Relaxed structures: P63/mmc V2AlC(0001) on I-42d MgGeAs2(001)

15 cells of V2AlC(0001) on 3 of MgGeAs2(001), with [11-20] along [110]; the film is strained by +1.1% and −2.7% in the plane and +0.5% along its normal. The learned potential PET-MAD placed the film on the substrate, for up to three pairs of terminations. DFT then relaxed up to 6 Å on each side of the interface, with the rest of the substrate held and the rest of the film rigid, and the same atoms of each slab alone.

The interface (30 Al, 48 As, 30 C, 24 Ge, 24 Mg and 60 V atoms), relaxed in r2SCAN+rVV10:
216
Lattice="5.9442 5.9442 0 -11.8884 5.9442 0 0 0 48" pbc="T T F"
As -2.262 4.065 6.983
As 3.683 4.065 6.983
As -2.262 10.009 6.983
Mg -6.154 3.307 8.326
Mg -0.21 3.307 8.326
Mg -6.154 9.251 8.326
Ge -8.569 5.505 8.692
Ge -2.625 5.505 8.692
Ge 3.319 5.505 8.692
As -1.395 1.358 9.766
As -7.339 7.302 9.766
As -1.395 7.302 9.766
As -4.507 4.604 9.876
As 1.437 4.604 9.876
As -4.507 10.548 9.876
Mg -2.969 2.927 11.204
Mg -8.913 8.871 11.204
Mg -2.969 8.871 11.204
Ge 0.002 0.025 11.278
Ge -5.942 5.969 11.278
Ge 0.002 5.969 11.278
As 1.339 1.486 12.633
As -7.283 4.458 12.633
As -1.339 4.458 12.633
As -4.605 7.43 12.633
As 1.339 7.43 12.633
As -7.283 10.402 12.633
Ge -5.944 2.972 14.017
Ge 0 2.972 14.017
Mg -8.916 5.944 14.017
Mg -2.972 5.944 14.017
Mg 2.972 5.944 14.017
Ge -5.944 8.916 14.017
As -1.486 1.633 15.4
As -4.458 4.311 15.4
As 1.486 4.311 15.4
As -7.43 7.577 15.4
As -1.486 7.577 15.4
As -4.458 10.255 15.4
Mg 0 0 16.784
Ge -2.972 2.972 16.784
Ge 2.972 2.972 16.784
Mg -5.944 5.944 16.784
Mg 0 5.944 16.784
Ge -2.972 8.916 16.784
As -7.577 4.458 18.168
As -1.633 4.458 18.168
As 4.311 4.458 18.168
As -10.256 7.43 18.168
As -4.311 7.43 18.168
As 1.633 7.43 18.168
Mg -5.944 2.972 19.552
Mg 0 2.972 19.552
Ge -8.916 5.944 19.552
Ge -2.972 5.944 19.552
Ge 2.972 5.944 19.552
Mg -5.944 8.916 19.552
As -1.486 1.339 20.936
As -4.458 4.605 20.936
As 1.486 4.605 20.936
As -7.43 7.283 20.936
As -1.486 7.283 20.936
As -4.458 10.549 20.936
Ge 0 0 22.32
Mg -2.972 2.972 22.32
Mg 2.972 2.972 22.32
Ge -5.944 5.944 22.32
Ge 0 5.944 22.32
Mg -2.972 8.916 22.32
As -1.328 4.412 23.636
As -4.576 7.473 23.553
As -7.314 4.499 23.732
As 1.482 7.229 23.706
As 1.305 1.545 23.786
As -7.28 10.463 23.863
Mg -3.14 5.825 24.81
Ge -0.042 8.677 24.849
Ge -5.598 9.093 25
Ge 0.153 3.229 25.203
Mg -8.752 6.28 25.209
Mg 2.83 5.839 25.616
As -4.69 4.26 26.107
As -1.585 7.363 26.143
As -1.58 1.892 26.541
As -4.017 10.286 26.538
As -6.864 7.824 26.552
Mg -0.7 5.131 27.417
Mg 0.077 0.139 27.522
Mg -6.529 5.297 27.629
Ge -3.102 3.389 27.809
Ge -2.424 8.855 27.876
As 1.964 4.278 28.025
Ge -7.27 9.669 28.029
As 1.209 7.146 28.086
As -3.863 6.252 28.17
As -9.32 6.937 28.165
V -1.601 1.949 29.918
V -2.462 4.77 29.905
V -4.038 10.302 29.925
V -4.417 2.753 29.996
V 3.058 3.123 29.989
V -7.215 3.612 30.007
V 0.352 3.966 29.953
V 5.074 5.121 30.03
V 2.328 5.915 30.011
V -0.461 6.773 29.99
V -6.021 8.284 30.003
V 1.075 1.153 30.061
V -5.229 5.553 30.105
V -7.996 6.305 30.062
V -3.23 7.564 30.063
C -1.273 3.558 31.031
C -0.513 0.783 31.145
C 1.489 2.764 31.121
C -4.016 4.369 31.112
C 3.492 4.718 31.129
C 0.714 5.554 31.073
C -9.601 5.928 31.141
C -2.064 6.352 31.106
C 2.724 7.54 31.076
C -7.6 7.91 31.121
C -0.074 8.334 31.1
C -2.851 9.161 31.14
C -5.62 9.884 31.086
C -6.817 5.142 31.204
C -4.823 7.137 31.162
V -0.108 2.395 32.233
V -2.836 3.185 32.217
V 1.886 4.355 32.248
V -0.881 5.151 32.211
V 3.858 6.34 32.246
V 1.114 7.138 32.24
V -5.607 3.948 32.269
V -8.418 4.765 32.279
V -3.619 5.944 32.273
V -6.415 6.745 32.291
V -9.201 7.538 32.272
V -1.656 7.941 32.258
V -4.447 8.74 32.263
V -7.216 9.498 32.256
V -5.25 11.482 32.26
Al 1.085 1.215 34.416
Al -1.689 2.008 34.416
Al -4.463 2.8 34.416
Al 3.067 3.197 34.416
Al 0.293 3.989 34.416
Al -2.481 4.782 34.416
Al 5.048 5.178 34.416
Al -5.255 5.574 34.416
Al 2.274 5.971 34.416
Al -8.029 6.367 34.416
Al -0.5 6.763 34.416
Al -3.274 7.556 34.416
Al -6.048 8.348 34.416
Al -1.293 9.537 34.416
Al -4.067 10.33 34.416
V -0.092 2.392 36.571
V -2.866 3.185 36.571
V -5.639 3.977 36.571
V 1.89 4.374 36.571
V -8.413 4.77 36.571
V -0.884 5.166 36.571
V -3.658 5.959 36.571
V 3.871 6.355 36.571
V -6.432 6.751 36.571
V 1.097 7.148 36.571
V -9.206 7.544 36.571
V -1.677 7.94 36.571
V -4.451 8.733 36.571
V -7.225 9.525 36.571
V -5.243 11.507 36.571
C -0.485 0.804 37.714
C 1.497 2.785 37.714
C -1.277 3.578 37.714
C -4.051 4.37 37.714
C 3.478 4.767 37.714
C -6.825 5.163 37.714
C 0.704 5.559 37.714
C -9.599 5.956 37.714
C -2.07 6.352 37.714
C -4.844 7.144 37.714
C 2.686 7.541 37.714
C -7.618 7.937 37.714
C -0.088 8.333 37.714
C -2.862 9.126 37.714
C -5.636 9.918 37.714
V 1.103 1.198 38.843
V -1.671 1.991 38.843
V -4.445 2.784 38.843
V 3.085 3.18 38.843
V 0.311 3.972 38.843
V -2.463 4.765 38.843
V 5.066 5.161 38.843
V -5.237 5.558 38.843
V 2.292 5.954 38.843
V -8.011 6.35 38.843
V -0.482 6.746 38.843
V -3.256 7.539 38.843
V -6.03 8.332 38.843
V -1.275 9.52 38.843
V -4.048 10.313 38.843
Al -0.073 2.383 41.052
Al -2.847 3.175 41.052
Al -5.621 3.968 41.052
Al 1.909 4.364 41.052
Al -8.395 4.761 41.052
Al -0.865 5.157 41.052
Al -3.639 5.949 41.052
Al 3.89 6.346 41.052
Al -6.413 6.742 41.052
Al 1.116 7.138 41.052
Al -9.187 7.535 41.052
Al -1.658 7.931 41.052
Al -4.432 8.723 41.052
Al -7.206 9.516 41.052
Al -5.224 11.497 41.052

The strained slab of P63/mmc V2AlC(0001) alone (30 Al, 30 C and 60 V atoms), relaxed in r2SCAN+rVV10:
120
Lattice="5.9442 5.9442 0 -11.8884 5.9442 0 0 0 25.6" pbc="T T F"
V 1.131 1.159 7.287
V -1.643 1.951 7.287
V -4.417 2.744 7.287
V 3.112 3.14 7.287
V 0.339 3.933 7.287
V -2.436 4.725 7.287
V 5.094 5.121 7.287
V -5.209 5.518 7.287
V 2.32 5.914 7.286
V -7.983 6.31 7.287
V -0.454 6.707 7.287
V -3.228 7.499 7.287
V -6.002 8.292 7.287
V -1.247 9.48 7.287
V -4.021 10.273 7.287
C -0.459 0.77 8.344
C 1.523 2.751 8.344
C -1.251 3.544 8.344
C -4.025 4.337 8.344
C 3.504 4.733 8.344
C -6.799 5.129 8.344
C 0.73 5.525 8.344
C -9.573 5.922 8.344
C -2.044 6.318 8.344
C -4.818 7.111 8.344
C 2.711 7.506 8.344
C -7.592 7.903 8.344
C -0.063 8.299 8.344
C -2.837 9.092 8.344
C -5.61 9.884 8.344
V -0.067 2.36 9.506
V -2.841 3.153 9.506
V -5.615 3.946 9.506
V 1.914 4.342 9.506
V -8.389 4.738 9.506
V -0.86 5.134 9.506
V -3.634 5.927 9.506
V 3.896 6.323 9.506
V -6.408 6.719 9.506
V 1.121 7.116 9.506
V -9.182 7.512 9.506
V -1.652 7.908 9.506
V -4.426 8.701 9.506
V -7.2 9.493 9.506
V -5.219 11.475 9.506
Al 1.102 1.191 11.677
Al -1.672 1.984 11.677
Al -4.446 2.776 11.677
Al 3.083 3.172 11.677
Al 0.309 3.965 11.677
Al -2.465 4.758 11.677
Al 5.065 5.154 11.677
Al -5.239 5.55 11.677
Al 2.291 5.946 11.677
Al -8.013 6.343 11.677
Al -0.483 6.739 11.677
Al -3.257 7.532 11.677
Al -6.031 8.324 11.677
Al -1.276 9.513 11.677
Al -4.05 10.306 11.677
V -0.075 2.368 13.831
V -2.849 3.161 13.831
V -5.623 3.953 13.831
V 1.907 4.349 13.831
V -8.397 4.746 13.831
V -0.867 5.142 13.831
V -3.641 5.935 13.831
V 3.888 6.331 13.831
V -6.415 6.727 13.831
V 1.114 7.123 13.831
V -9.189 7.52 13.831
V -1.66 7.916 13.831
V -4.434 8.709 13.831
V -7.208 9.501 13.831
V -5.226 11.482 13.831
C -0.468 0.78 14.974
C 1.513 2.761 14.974
C -1.26 3.554 14.974
C -4.035 4.346 14.974
C 3.495 4.743 14.974
C -6.809 5.139 14.974
C 0.721 5.535 14.974
C -9.582 5.931 14.974
C -2.053 6.328 14.974
C -4.827 7.12 14.974
C 2.702 7.516 14.974
C -7.601 7.913 14.974
C -0.072 8.309 14.974
C -2.846 9.102 14.974
C -5.62 9.894 14.974
V 1.12 1.174 16.104
V -1.654 1.967 16.104
V -4.428 2.759 16.104
V 3.101 3.156 16.104
V 0.327 3.948 16.104
V -2.447 4.741 16.104
V 5.083 5.137 16.104
V -5.221 5.533 16.104
V 2.309 5.93 16.104
V -7.995 6.326 16.104
V -0.465 6.722 16.104
V -3.239 7.515 16.104
V -6.013 8.307 16.104
V -1.258 9.496 16.104
V -4.032 10.289 16.104
Al -0.056 2.359 18.312
Al -2.83 3.151 18.312
Al -5.604 3.944 18.312
Al 1.925 4.34 18.312
Al -8.378 4.736 18.312
Al -0.849 5.133 18.312
Al -3.623 5.925 18.312
Al 3.907 6.322 18.312
Al -6.397 6.718 18.312
Al 1.133 7.114 18.312
Al -9.171 7.51 18.312
Al -1.641 7.907 18.312
Al -4.415 8.699 18.312
Al -7.189 9.492 18.312
Al -5.208 11.473 18.312
